Relaxed structures from a DFT study of S on As's site at the perfect screw dislocation in GaAs (F-43m)

They can include metastable forms and reference structures, such as a clean host or a free molecule. Learned potentials proposed many of the starting structures, and made any amorphous part.

The defect in the dipole's cell (As287Ga288S, net moment 1 μB), relaxed in r2SCAN:
576
Lattice="21.2493 -19.6576 2.0034 20.655 19.6576 -2.0062 0 0 16.0337" pbc="T T T"
Ga 30.109 10.231 -0.971
As 13.843 9.351 -0.756
As 27.78 9.458 -0.757
Ga 13.84 6.895 -0.683
As 25.471 6.177 -0.566
Ga 16.158 10.179 -0.6
Ga 23.127 10.261 -0.569
As 16.156 12.635 -0.563
Ga 25.432 13.56 -0.593
As 18.513 6.123 -0.508
Ga 20.824 6.964 -0.49
As 20.813 9.42 -0.531
As 23.117 12.718 -0.506
Ga 18.465 13.476 -0.472
Ga 18.543 3.671 -0.365
As 18.44 15.93 -0.324
Ga 20.74 16.785 -0.293
Ga 33.812 0.312 -0.002
Ga 40.719 0.402 0.026
As 20.656 19.234 -0.028
Ga 5.789 0.484 0.113
As 25.704 -3.655 0.381
Ga 14.124 -2.955 0.38
As 5.689 2.924 0.385
Ga 35.976 3.599 0.445
Ga 28.013 -2.807 0.474
Ga 30.071 0.517 0.497
As 33.659 2.735 0.633
Ga 8.004 3.697 0.619
As 11.855 -3.883 0.693
As 8.01 6.164 0.731
As 30.412 -6.934 0.833
Ga 11.813 -6.299 0.773
Ga 31.288 6.95 0.905
As 10.338 9.402 0.977
As 31.293 9.409 0.983
As 9.462 -6.971 1.12
Ga 10.331 6.941 1.059
Ga 32.721 -6.143 1.197
As 28.946 6.238 1.211
Ga 12.67 10.172 1.205
As 32.712 -3.66 1.297
As 12.729 2.784 1.327
Ga 28.966 3.812 1.283
Ga 26.618 10.281 1.287
As 15.02 6.09 1.366
Ga 24.305 6.997 1.444
As 17.328 9.377 1.422
As 24.299 9.454 1.419
As 26.618 12.743 1.362
Ga 14.989 13.44 1.434
Ga 7.042 -2.767 1.528
Ga 15.033 3.633 1.515
As 21.993 6.156 1.521
Ga 17.334 6.921 1.472
Ga 19.64 10.216 1.474
As 19.629 12.671 1.525
Ga 21.938 13.515 1.523
As 4.741 -3.638 1.586
Ga 35.045 -2.938 1.602
As 26.671 2.902 1.575
As 10.713 -0.568 1.659
As 19.712 2.851 1.676
Ga 22.015 3.7 1.659
As 21.902 15.967 1.682
Ga 12.947 0.369 1.915
Ga 26.636 0.433 1.876
As 17.505 -0.452 2.018
As 34.94 -0.498 1.994
As 24.361 -0.395 1.97
Ga 2.28 0.439 2.006
Ga 19.798 0.404 1.96
Ga 37.248 0.376 2.035
As 6.958 -0.332 2.096
As 20.005 -16.806 2.296
Ga 22.309 -15.952 2.309
As 22.2 -3.691 2.282
Ga 17.573 -2.904 2.27
Ga 24.502 -2.835 2.318
As 22.285 -13.498 2.445
As 19.925 -6.989 2.439
Ga 22.236 -6.144 2.441
As 15.272 -3.752 2.401
As 37.175 2.816 2.399
Ga 4.534 3.731 2.407
Ga 17.623 -12.749 2.495
Ga 24.597 -12.66 2.517
As 17.62 -10.289 2.543
As 24.596 -10.202 2.545
Ga 19.934 -9.446 2.491
Ga 15.282 -6.206 2.538
As 15.306 -13.592 2.597
As 26.915 -6.902 2.602
As 29.271 -3.621 2.607
Ga 10.613 -2.914 2.612
Ga 26.909 -9.358 2.677
As 9.176 3.013 2.721
Ga 12.967 -9.479 2.76
As 12.971 -7.028 2.773
Ga 29.246 -6.092 2.78
Ga 32.469 3.649 2.767
As 32.477 6.112 2.844
Ga 30.008 0.641 3.02
Ga 30.114 10.249 3.038
Ga 9.076 0.608 3.067
As 11.525 6.107 3.132
As 33.926 -7.035 3.194
Ga 8.291 -6.099 3.188
Ga 11.526 3.64 3.227
As 30.119 3.046 3.282
Ga 13.846 6.91 3.33
Ga 27.78 7.015 3.263
As 13.839 9.368 3.257
As 27.784 9.47 3.264
As 8.316 -3.628 3.363
Ga 31.57 -2.903 3.351
As 25.468 6.189 3.442
Ga 16.158 10.182 3.411
Ga 23.123 10.253 3.44
As 16.154 12.637 3.45
Ga 25.428 13.551 3.408
As 18.505 6.113 3.501
Ga 20.818 6.957 3.516
As 20.81 9.413 3.477
As 23.115 12.709 3.501
Ga 18.463 13.479 3.539
As 36.234 -3.766 3.581
Ga 3.547 -2.832 3.65
As 16.219 2.812 3.582
Ga 18.53 3.657 3.645
Ga 25.488 3.734 3.557
Ga 38.532 -2.91 3.704
As 23.185 2.89 3.681
As 18.437 15.934 3.691
Ga 20.736 16.79 3.722
As 27.89 -0.334 3.895
Ga 23.236 0.442 3.948
As 38.471 -0.459 3.972
As 3.386 -0.393 3.992
As 20.96 -0.423 3.986
Ga 16.266 0.373 3.962
Ga 40.758 0.402 4.014
As 20.647 19.238 4.003
As 13.938 -0.482 4.067
Ga 5.654 0.44 4.076
Ga 33.907 0.373 4.103
As 23.48 -16.77 4.289
Ga 18.83 -15.996 4.335
As 18.738 -3.727 4.289
Ga 21.037 -2.872 4.256
As 31.672 -0.565 4.342
Ga 18.764 -6.18 4.437
As 25.693 -3.638 4.385
Ga 14.081 -2.926 4.387
Ga 27.996 -2.771 4.445
As 5.709 2.908 4.395
As 18.803 -13.541 4.477
As 25.762 -13.473 4.527
Ga 21.115 -12.696 4.458
As 21.107 -10.24 4.497
Ga 23.421 -9.399 4.532
As 16.455 -7.021 4.527
As 23.413 -6.941 4.471
Ga 35.991 3.636 4.466
Ga 14.147 -12.761 4.647
Ga 16.459 -9.476 4.565
Ga 25.728 -6.098 4.56
Ga 28.076 -12.654 4.697
As 14.148 -10.309 4.714
As 28.078 -10.202 4.702
As 11.747 -3.661 4.679
As 33.686 2.791 4.656
Ga 7.998 3.832 4.679
As 30.415 -6.972 4.844
Ga 11.762 -6.146 4.773
As 7.988 6.253 4.755
Ga 30.405 -9.426 4.931
Ga 31.282 6.949 4.912
As 10.342 9.407 4.988
As 31.29 9.408 4.987
As 9.453 -6.944 5.136
Ga 10.335 6.951 5.066
Ga 32.767 -6.3 5.19
As 28.951 6.201 5.239
Ga 12.673 10.165 5.241
As 32.812 -3.883 5.259
Ga 28.935 3.75 5.345
Ga 26.605 10.292 5.296
As 12.722 2.736 5.367
As 15.013 6.076 5.379
As 17.326 9.373 5.431
As 24.294 9.451 5.429
As 26.602 12.743 5.375
Ga 7.061 -2.809 5.503
Ga 15.03 3.61 5.535
As 21.988 6.157 5.53
Ga 17.331 6.914 5.483
Ga 24.298 6.994 5.455
Ga 19.641 10.215 5.483
As 19.633 12.672 5.534
Ga 14.989 13.438 5.451
Ga 21.945 13.518 5.531
As 4.747 -3.654 5.587
Ga 35.08 -2.96 5.596
As 26.634 2.932 5.584
Ga 9.04 0.556 5.675
As 19.711 2.851 5.681
Ga 22.014 3.704 5.664
As 21.914 15.974 5.688
Ga 26.699 0.489 5.845
Ga 19.781 0.402 5.938
As 17.5 -0.46 5.966
As 35.141 -0.512 5.97
As 6.831 -0.388 6.028
As 24.409 -0.38 5.977
Ga 37.382 0.375 6.035
Ga 12.853 0.33 6.131
Ga 2.284 0.439 6.055
As 20.01 -16.808 6.302
Ga 22.311 -15.959 6.314
As 22.206 -3.683 6.297
Ga 17.563 -2.908 6.266
Ga 24.506 -2.824 6.331
As 15.265 -3.76 6.383
As 37.198 2.81 6.399
Ga 4.531 3.729 6.39
As 22.288 -13.504 6.452
Ga 17.633 -12.732 6.507
Ga 24.599 -12.664 6.526
Ga 19.939 -9.437 6.503
As 19.928 -6.982 6.453
Ga 15.28 -6.213 6.533
Ga 22.239 -6.138 6.453
As 15.319 -13.565 6.616
As 17.626 -10.276 6.557
As 24.589 -10.21 6.552
As 26.9 -6.932 6.602
As 29.222 -3.664 6.575
Ga 12.964 -9.479 6.735
Ga 26.908 -9.389 6.678
As 12.963 -7.025 6.721
As 9.171 2.871 6.654
Ga 29.222 -6.121 6.774
Ga 10.612 -3.014 6.826
Ga 32.44 3.647 6.784
As 31.644 -0.597 6.913
As 32.461 6.111 6.854
Ga 30.108 10.239 7.048
Ga 31.559 -3.03 7.138
As 10.698 -0.588 7.083
As 11.509 6.104 7.138
As 33.929 -7.048 7.246
Ga 8.27 -6.106 7.21
Ga 11.481 3.641 7.204
As 30.111 2.919 7.307
Ga 13.84 6.895 7.342
Ga 27.765 7.04 7.254
As 13.841 9.351 7.276
As 27.774 9.481 7.265
As 8.274 -3.649 7.404
Ga 16.158 10.177 7.422
Ga 25.433 13.557 7.427
As 18.515 6.123 7.512
As 25.464 6.188 7.453
Ga 20.825 6.964 7.529
As 20.814 9.419 7.489
Ga 23.128 10.26 7.45
As 16.155 12.633 7.462
As 23.118 12.717 7.513
Ga 18.464 13.475 7.549
As 36.229 -3.767 7.604
As 16.245 2.817 7.599
Ga 25.478 3.734 7.597
Ga 38.525 -2.911 7.722
Ga 3.562 -2.825 7.655
As 23.174 2.891 7.691
Ga 18.544 3.67 7.655
As 18.439 15.929 7.701
Ga 20.737 16.785 7.729
As 27.737 -0.408 7.93
Ga 33.798 0.32 7.89
Ga 23.215 0.441 7.937
As 38.465 -0.465 8.025
As 3.484 -0.381 8.013
As 20.926 -0.42 7.987
Ga 16.433 0.381 7.969
Ga 40.741 0.402 8.048
As 20.651 19.233 8.004
As 14.191 -0.503 8.056
Ga 5.788 0.484 8.133
Ga 29.921 0.602 8.173
As 23.475 -16.768 8.303
Ga 18.841 -15.99 8.344
As 18.724 -3.72 8.296
Ga 21.026 -2.868 8.263
Ga 18.754 -6.175 8.447
As 25.689 -3.661 8.391
Ga 14.126 -2.953 8.398
As 5.689 2.924 8.404
As 18.81 -13.538 8.484
As 25.764 -13.473 8.539
Ga 21.12 -12.697 8.465
As 21.109 -10.243 8.505
Ga 23.421 -9.404 8.542
As 16.443 -7.014 8.538
As 23.409 -6.95 8.481
Ga 28.002 -2.827 8.469
Ga 35.976 3.605 8.456
Ga 16.449 -9.471 8.575
Ga 25.722 -6.115 8.565
As 33.666 2.732 8.627
Ga 8.005 3.698 8.637
Ga 14.133 -12.745 8.658
Ga 28.072 -12.634 8.741
As 14.127 -10.282 8.723
As 28.076 -10.186 8.727
As 11.856 -3.88 8.71
As 8.011 6.165 8.75
As 30.405 -6.96 8.845
Ga 11.815 -6.295 8.79
Ga 30.409 -9.42 8.941
Ga 31.288 6.959 8.926
As 10.337 9.406 8.999
As 31.294 9.416 9.001
As 9.463 -6.964 9.138
Ga 10.331 6.944 9.079
Ga 32.727 -6.196 9.188
As 32.738 -3.737 9.227
As 28.939 6.268 9.23
Ga 12.663 10.191 9.234
As 12.729 2.786 9.346
Ga 28.946 3.85 9.307
Ga 26.618 10.283 9.317
As 15.02 6.093 9.39
As 17.327 9.378 9.443
As 24.299 9.455 9.44
As 26.619 12.744 9.385
Ga 14.978 13.453 9.449
Ga 7.043 -2.767 9.547
Ga 15.033 3.635 9.536
As 21.994 6.156 9.543
Ga 17.335 6.922 9.492
Ga 24.305 7 9.468
Ga 19.64 10.217 9.493
As 19.628 12.672 9.546
Ga 21.937 13.514 9.542
As 4.742 -3.64 9.606
Ga 35.042 -2.93 9.594
As 26.663 2.908 9.584
As 10.714 -0.567 9.677
As 19.715 2.851 9.697
Ga 22.017 3.7 9.683
As 21.9 15.967 9.702
As 34.912 -0.49 9.935
Ga 12.949 0.37 9.934
Ga 26.595 0.439 9.897
As 17.507 -0.452 10.041
As 24.332 -0.397 9.99
Ga 2.277 0.439 10.031
Ga 19.801 0.404 9.988
Ga 37.228 0.368 10.024
As 6.959 -0.332 10.115
As 20.009 -16.807 10.316
Ga 22.311 -15.952 10.328
As 22.2 -3.692 10.301
Ga 17.574 -2.903 10.29
Ga 24.502 -2.836 10.337
As 15.273 -3.751 10.42
As 37.165 2.809 10.41
Ga 4.535 3.734 10.426
As 22.284 -13.499 10.463
Ga 17.625 -12.745 10.511
Ga 24.595 -12.663 10.534
Ga 19.935 -9.444 10.509
As 19.925 -6.988 10.458
Ga 22.235 -6.144 10.46
As 15.309 -13.586 10.611
As 17.621 -10.286 10.561
As 24.592 -10.206 10.562
As 26.905 -6.913 10.614
Ga 15.283 -6.205 10.556
As 29.25 -3.653 10.588
Ga 10.615 -2.913 10.63
Ga 26.904 -9.365 10.692
Ga 29.998 0.633 10.736
As 9.177 3.015 10.739
Ga 12.969 -9.475 10.778
As 12.972 -7.026 10.791
Ga 29.232 -6.11 10.785
Ga 32.474 3.637 10.759
As 32.477 6.102 10.854
Ga 9.077 0.609 11.085
Ga 30.115 10.246 11.06
As 33.91 -7.01 11.229
Ga 8.292 -6.098 11.208
Ga 31.566 -2.941 11.2
As 30.131 3.004 11.245
Ga 11.526 3.643 11.245
As 11.525 6.111 11.151
Ga 27.788 7.002 11.3
As 13.834 9.383 11.281
As 27.787 9.46 11.291
As 8.317 -3.628 11.381
Ga 13.843 6.921 11.351
Ga 16.155 10.192 11.428
Ga 25.428 13.55 11.428
As 18.507 6.112 11.519
As 25.472 6.185 11.464
Ga 20.818 6.957 11.535
As 20.811 9.413 11.495
Ga 23.124 10.253 11.46
As 16.145 12.648 11.466
As 23.115 12.709 11.519
As 36.212 -3.751 11.595
As 16.221 2.811 11.6
Ga 25.498 3.73 11.579
Ga 18.457 13.485 11.556
Ga 38.513 -2.904 11.721
Ga 3.545 -2.833 11.669
As 23.194 2.887 11.704
Ga 18.532 3.657 11.665
As 18.424 15.94 11.708
Ga 20.726 16.791 11.739
As 31.647 -0.627 11.868
As 27.933 -0.319 11.853
As 38.424 -0.455 11.993
As 3.387 -0.394 12.013
As 20.972 -0.422 12.015
Ga 16.267 0.372 11.982
Ga 23.254 0.439 11.989
Ga 40.725 0.401 12.038
As 20.633 19.24 12.019
As 13.939 -0.482 12.085
Ga 5.654 0.441 12.095
Ga 33.838 0.351 12.071
As 23.48 -16.769 12.309
As 18.742 -3.726 12.308
Ga 21.043 -2.872 12.277
Ga 18.821 -15.999 12.35
As 25.713 -3.63 12.398
Ga 14.081 -2.927 12.405
Ga 28.02 -2.745 12.434
As 5.711 2.91 12.413
As 18.801 -13.543 12.494
As 25.764 -13.47 12.545
Ga 21.114 -12.696 12.476
As 21.108 -10.239 12.515
As 16.456 -7.022 12.545
As 23.419 -6.937 12.489
Ga 18.765 -6.18 12.456
Ga 35.968 3.62 12.478
Ga 16.459 -9.477 12.582
Ga 23.424 -9.395 12.55
Ga 25.736 -6.089 12.576
Ga 14.145 -12.763 12.661
Ga 28.078 -12.647 12.715
As 14.148 -10.311 12.731
As 28.081 -10.193 12.719
As 11.747 -3.663 12.696
As 33.66 2.769 12.663
Ga 7.999 3.837 12.697
Ga 11.762 -6.148 12.792
As 7.99 6.259 12.772
Ga 30.406 -9.406 12.949
As 30.414 -6.948 12.859
Ga 31.286 6.929 12.929
As 10.341 9.421 13.005
As 31.29 9.393 13.005
Ga 10.336 6.962 13.083
As 9.454 -6.947 13.156
Ga 32.748 -6.214 13.219
As 32.755 -3.774 13.264
As 28.973 6.133 13.257
Ga 12.664 10.202 13.258
Ga 26.607 10.287 13.317
As 12.722 2.735 13.383
Ga 28.978 3.654 13.377
As 15.014 6.075 13.392
As 17.326 9.375 13.444
As 24.295 9.447 13.447
As 26.603 12.74 13.394
Ga 7.062 -2.809 13.52
As 21.989 6.156 13.548
Ga 17.33 6.916 13.498
Ga 24.301 6.99 13.475
Ga 19.64 10.217 13.498
As 19.632 12.674 13.547
Ga 14.981 13.453 13.468
Ga 21.943 13.52 13.546
As 4.748 -3.654 13.605
Ga 35.049 -2.944 13.61
As 26.653 2.916 13.602
Ga 15.03 3.609 13.55
Ga 9.041 0.557 13.691
As 19.715 2.85 13.7
Ga 22.019 3.702 13.683
As 21.913 15.976 13.701
Ga 26.792 0.478 13.869
As 17.503 -0.461 13.985
As 35.033 -0.501 13.999
As 6.833 -0.388 14.044
As 24.473 -0.377 14.003
Ga 19.785 0.4 13.96
Ga 12.852 0.329 14.148
Ga 2.274 0.44 14.07
Ga 37.303 0.366 14.058
As 20.001 -16.808 14.319
Ga 22.307 -15.958 14.331
As 22.22 -3.68 14.315
Ga 17.564 -2.909 14.283
Ga 24.526 -2.82 14.348
As 15.265 -3.762 14.4
As 37.18 2.807 14.414
Ga 4.531 3.732 14.406
As 22.289 -13.501 14.469
Ga 17.626 -12.739 14.523
Ga 24.602 -12.655 14.543
Ga 19.938 -9.438 14.52
As 19.932 -6.981 14.471
Ga 22.245 -6.136 14.47
As 15.312 -13.577 14.63
As 17.624 -10.28 14.574
As 24.599 -10.198 14.569
As 26.923 -6.902 14.62
Ga 15.279 -6.216 14.551
As 29.255 -3.588 14.603
Ga 26.92 -9.366 14.694
As 12.962 -7.03 14.738
As 9.172 2.871 14.67
Ga 12.962 -9.486 14.752
Ga 29.249 -6.065 14.791
Ga 10.611 -3.015 14.843
Ga 32.427 3.62 14.806
As 32.462 6.09 14.874
As 10.697 -0.589 15.1
Ga 8.27 -6.108 15.228
Ga 31.58 -2.911 15.22
Ga 11.481 3.642 15.219
As 11.509 6.104 15.151
As 33.909 -6.998 15.27
S 31.745 -0.561 15.328
Ga 27.781 7.009 15.261
As 8.274 -3.65 15.42
As 30.146 2.796 15.366
As 36.209 -3.752 15.62
As 16.244 2.815 15.613
Ga 25.491 3.721 15.615
Ga 38.51 -2.906 15.741
Ga 3.561 -2.824 15.669
As 23.183 2.887 15.707
Ga 23.243 0.436 15.95
As 38.433 -0.459 16.039
As 3.484 -0.38 16.023
As 20.944 -0.419 16.002
As 27.867 -0.39 15.979
Ga 16.429 0.38 15.983
As 14.188 -0.505 16.071
As 23.473 -16.766 16.319
As 18.728 -3.72 16.312
Ga 21.031 -2.867 16.277
Ga 18.828 -15.994 16.36
As 18.805 -13.541 16.5
Ga 21.117 -12.698 16.481
As 21.11 -10.242 16.522
As 23.417 -6.946 16.498
Ga 18.755 -6.176 16.463
As 25.766 -13.469 16.556
Ga 16.447 -9.475 16.592
Ga 23.424 -9.401 16.558
As 16.443 -7.017 16.554
Ga 25.732 -6.107 16.584
Ga 14.13 -12.755 16.674
As 14.126 -10.29 16.74
As 28.081 -10.175 16.744
Ga 28.074 -12.626 16.757
Ga 30.412 -9.401 16.959
